Relaxed surfaces of VBO3 (R-3c)

Miller indices refer to the conventional cell with roughly a = 4.6 Å, c = 14.5 Å. A slab's termination, or an adsorbate's site, needn't be the most stable one. Unless it was free, the lattice is the bulk crystal's, which may come from another functional.

A (10-14) slab with CO added as an adsorbate (12 B, 1 C, 37 O and 12 V atoms, net moment 24 μB), relaxed in r2SCAN+U with the first 20 atoms held:
62
Lattice="4.6284 7.2171 0 -4.6284 7.2171 0 0 0 21.5509" pbc="T T F"
O 0.802 2.814 6.044
O -0.811 6.422 6.043
O 3.817 6.421 6.045
O 0.801 10.032 6.044
O -1.329 3.688 6.719
O -3.31 7.296 6.718
O 1.32 7.296 6.719
O -1.33 10.905 6.72
B 0.06 3.685 6.766
B -0.07 7.294 6.764
B 4.559 7.292 6.767
B 0.059 10.903 6.766
V -2.266 5.497 6.858
V 2.362 5.497 6.859
V -2.373 9.106 6.859
V 2.256 9.106 6.858
O 0.699 4.613 7.595
O -0.71 8.222 7.594
O 3.919 8.223 7.594
O 0.7 11.831 7.596
O -1.621 5.805 8.738
O 3.004 5.8 8.738
O -3.018 9.427 8.748
O 1.616 9.415 8.738
V -0.007 1.281 9.525
O -0.947 3.088 9.526
V -0.005 4.893 9.531
O -3.685 6.697 9.516
B -2.313 6.695 9.521
O 0.941 6.691 9.517
B 2.314 6.69 9.521
V -0.003 8.495 9.521
B -2.315 10.3 9.537
O -0.946 10.301 9.527
B 2.307 10.303 9.523
V 0 12.109 9.521
O 1.633 3.975 10.342
O -1.622 7.582 10.306
O 3.003 7.582 10.301
O 1.616 11.19 10.307
O 0.684 1.553 11.449
O -0.718 5.167 11.448
O 0.7 8.773 11.442
O -0.694 12.392 11.43
V -2.375 4.278 12.185
V 2.263 4.261 12.205
V -2.275 7.884 12.189
V 2.342 7.875 12.181
O -1.356 2.466 12.327
B 0.033 2.475 12.283
O -3.309 6.087 12.328
B -0.079 6.097 12.286
O 1.301 6.114 12.318
O -1.332 9.66 12.329
B 0.05 9.689 12.277
B -0.068 13.317 12.261
O 0.758 3.358 12.991
O -0.833 6.952 13.018
O 3.816 6.957 13.004
O 0.783 10.569 13.004
C -1.592 11.785 14.336
O -1.302 11.854 15.417

A (10-14) slab with CO added as an adsorbate (12 B, 1 C, 37 O and 12 V atoms, net moment 24 μB), relaxed in r2SCAN+U with the first 20 atoms held:
62
Lattice="4.6284 7.2171 0 -4.6284 7.2171 0 0 0 21.5509" pbc="T T F"
O 0.802 2.814 6.044
O -0.811 6.422 6.043
O 3.817 6.421 6.045
O 0.801 10.032 6.044
O -1.329 3.688 6.719
O -3.31 7.296 6.718
O 1.32 7.296 6.719
O -1.33 10.905 6.72
B 0.06 3.685 6.766
B -0.07 7.294 6.764
B 4.559 7.292 6.767
B 0.059 10.903 6.766
V -2.266 5.497 6.858
V 2.362 5.497 6.859
V -2.373 9.106 6.859
V 2.256 9.106 6.858
O 0.699 4.613 7.595
O -0.71 8.222 7.594
O 3.919 8.223 7.594
O 0.7 11.831 7.596
O -1.619 5.802 8.741
O 3.005 5.806 8.739
O -3.016 9.421 8.745
O 1.611 9.417 8.739
V -0.003 1.283 9.52
O -0.952 3.086 9.524
V 0.003 4.887 9.531
O -3.685 6.693 9.523
B -2.312 6.691 9.522
O 0.941 6.696 9.524
B 2.313 6.694 9.523
V -0.007 8.501 9.519
B -2.329 10.31 9.538
O -0.954 10.305 9.53
B 2.304 10.304 9.523
V -0.009 12.107 9.524
O 1.612 3.976 10.329
O -1.62 7.58 10.307
O 3.007 7.583 10.305
O 1.611 11.191 10.309
O 0.696 1.555 11.45
O 0.702 8.778 11.45
O -0.71 5.168 11.46
O -0.709 12.395 11.451
V -2.37 4.284 12.184
V -2.27 7.891 12.182
V 2.357 7.894 12.18
O -1.337 2.482 12.318
B 0.054 2.483 12.278
V 2.28 4.283 12.254
O -3.306 6.092 12.33
B -0.071 6.1 12.286
O 1.317 6.104 12.331
O -1.328 9.69 12.322
B 0.06 9.701 12.281
B -0.066 13.322 12.272
O 0.786 3.345 13.014
O -0.815 6.97 13.009
O 3.829 6.982 13.002
O 0.796 10.573 13.01
C -1.632 11.852 14.362
O -1.345 11.968 15.441

A (10-14) slab with H2O added as an adsorbate (12 B, 2 H, 37 O and 12 V atoms, net moment 24 μB), relaxed in r2SCAN+U with the first 20 atoms held:
63
Lattice="4.6284 7.2171 0 -4.6284 7.2171 0 0 0 21.5509" pbc="T T F"
O 0.802 2.814 6.044
O -0.811 6.422 6.043
O 3.817 6.421 6.045
O 0.801 10.032 6.044
O -1.329 3.688 6.719
O -3.31 7.296 6.718
O 1.32 7.296 6.719
O -1.33 10.905 6.72
B 0.06 3.685 6.766
B -0.07 7.294 6.764
B 4.559 7.292 6.767
B 0.059 10.903 6.766
V -2.266 5.497 6.858
V 2.362 5.497 6.859
V -2.373 9.106 6.859
V 2.256 9.106 6.858
O 0.699 4.613 7.595
O -0.71 8.222 7.594
O 3.919 8.223 7.594
O 0.7 11.831 7.596
O -1.622 5.82 8.747
O 3.005 5.809 8.739
O -3.012 9.412 8.736
O 1.606 9.407 8.741
V -0.005 1.282 9.518
O -0.957 3.085 9.514
V -0.007 4.89 9.52
O -3.689 6.693 9.531
B -2.315 6.699 9.546
O 0.937 6.696 9.526
B 2.31 6.693 9.525
V -0.017 8.495 9.534
B -2.323 10.299 9.523
O -0.95 10.301 9.527
B 2.299 10.298 9.52
V -0.003 12.108 9.518
O 1.616 3.976 10.301
O 3.003 7.577 10.315
O 1.609 11.186 10.307
O -1.636 7.582 10.35
O 0.69 1.584 11.411
O -0.685 5.148 11.442
O -0.714 12.39 11.447
O 0.703 8.775 11.462
B 0.052 2.5 12.229
V -2.358 4.281 12.184
V 2.28 4.27 12.175
V 2.347 7.887 12.176
O -1.334 2.469 12.322
O -3.304 6.048 12.324
B -0.039 6.073 12.278
O 1.357 6.072 12.316
V -2.272 7.875 12.28
B 0.068 9.708 12.303
B -0.054 13.291 12.279
O -1.314 9.721 12.354
O 0.784 3.363 12.995
O -0.76 6.937 12.999
O 3.854 6.959 13.028
O 0.826 10.568 13.02
H -4.116 7.713 13.964
O -3.242 8.168 14.096
H 1.192 1.905 14.17

A (10-14) slab with H2O added as an adsorbate (12 B, 2 H, 37 O and 12 V atoms, net moment 24 μB), relaxed in r2SCAN+U with the first 20 atoms held:
63
Lattice="4.6284 7.2171 0 -4.6284 7.2171 0 0 0 21.5509" pbc="T T F"
O 0.802 2.814 6.044
O -0.811 6.422 6.043
O 3.817 6.421 6.045
O 0.801 10.032 6.044
O -1.329 3.688 6.719
O -3.31 7.296 6.718
O 1.32 7.296 6.719
O -1.33 10.905 6.72
B 0.06 3.685 6.766
B -0.07 7.294 6.764
B 4.559 7.292 6.767
B 0.059 10.903 6.766
V -2.266 5.497 6.858
V 2.362 5.497 6.859
V -2.373 9.106 6.859
V 2.256 9.106 6.858
O 0.699 4.613 7.595
O -0.71 8.222 7.594
O 3.919 8.223 7.594
O 0.7 11.831 7.596
O -1.623 5.812 8.744
O 3.007 5.81 8.74
O -3.015 9.415 8.738
O 1.608 9.409 8.741
V -0.003 1.281 9.523
O -0.955 3.085 9.524
V -0.008 4.892 9.521
O -3.684 6.697 9.529
B -2.308 6.703 9.538
O 0.941 6.695 9.524
B 2.312 6.694 9.526
V -0.016 8.494 9.531
B -2.324 10.302 9.524
O -0.952 10.306 9.526
B 2.3 10.299 9.522
V -0.002 12.111 9.518
O 1.611 3.976 10.305
O -1.619 7.584 10.329
O 3.005 7.578 10.318
O 1.608 11.187 10.307
O 0.694 1.582 11.434
O -0.721 12.392 11.448
O -0.702 5.159 11.451
O 0.698 8.777 11.465
V -2.368 4.281 12.183
V 2.267 4.279 12.179
V 2.341 7.89 12.182
O -1.337 2.472 12.336
B 0.05 2.502 12.251
O -3.311 6.067 12.309
B -0.058 6.089 12.282
O 1.338 6.083 12.315
V -2.292 7.872 12.268
O -1.331 9.712 12.347
B 0.054 9.707 12.298
B -0.067 13.299 12.278
O 0.778 3.376 13.002
O -0.774 6.955 13.017
O 3.842 6.96 13.031
O 0.805 10.579 13.011
H -4.093 7.747 14.041
O -3.21 8.169 14.163
H -3.383 9.122 14.25

A (10-14) slab (12 B, 36 O and 12 V atoms, net moment 24 μB), relaxed in r2SCAN+U with the first 20 atoms held:
60
Lattice="4.6284 7.2171 0 -4.6284 7.2171 0 0 0 21.5509" pbc="T T F"
O 0.802 2.814 6.044
O -0.811 6.422 6.043
O 3.817 6.421 6.045
O 0.801 10.032 6.044
O -1.329 3.688 6.719
O -3.31 7.296 6.718
O 1.32 7.296 6.719
O -1.33 10.905 6.72
B 0.06 3.685 6.766
B -0.07 7.294 6.764
B 4.559 7.292 6.767
B 0.059 10.903 6.766
V -2.266 5.497 6.858
V 2.362 5.497 6.859
V -2.373 9.106 6.859
V 2.256 9.106 6.858
O 0.699 4.613 7.595
O -0.71 8.222 7.594
O 3.919 8.223 7.594
O 0.7 11.831 7.596
O -1.622 5.807 8.74
O 3.006 5.807 8.74
O -3.017 9.416 8.741
O 1.612 9.416 8.74
V -0.005 1.283 9.525
O -0.952 3.087 9.524
V -0.005 4.891 9.525
O -3.687 6.696 9.525
B -2.314 6.696 9.525
O 0.941 6.696 9.525
B 2.314 6.696 9.525
V -0.005 8.5 9.524
B -2.324 10.304 9.525
O -0.952 10.304 9.525
B 2.304 10.304 9.524
V -0.005 12.108 9.525
O 1.612 3.975 10.31
O -1.622 7.584 10.309
O 3.006 7.584 10.309
O 1.612 11.192 10.309
O 0.699 1.561 11.454
O -0.709 5.169 11.454
O 0.699 8.777 11.455
O -0.71 12.386 11.455
V -2.372 4.286 12.19
V 2.256 4.285 12.191
V -2.267 7.894 12.19
V 2.362 7.894 12.191
O -1.33 2.486 12.33
B 0.059 2.489 12.284
O -3.309 6.095 12.33
B -0.069 6.098 12.284
O 1.32 6.094 12.331
O -1.33 9.703 12.33
B 0.059 9.706 12.283
B -0.069 13.315 12.284
O 0.801 3.36 13.006
O -0.811 6.969 13.005
O 3.818 6.97 13.005
O 0.801 10.578 13.004
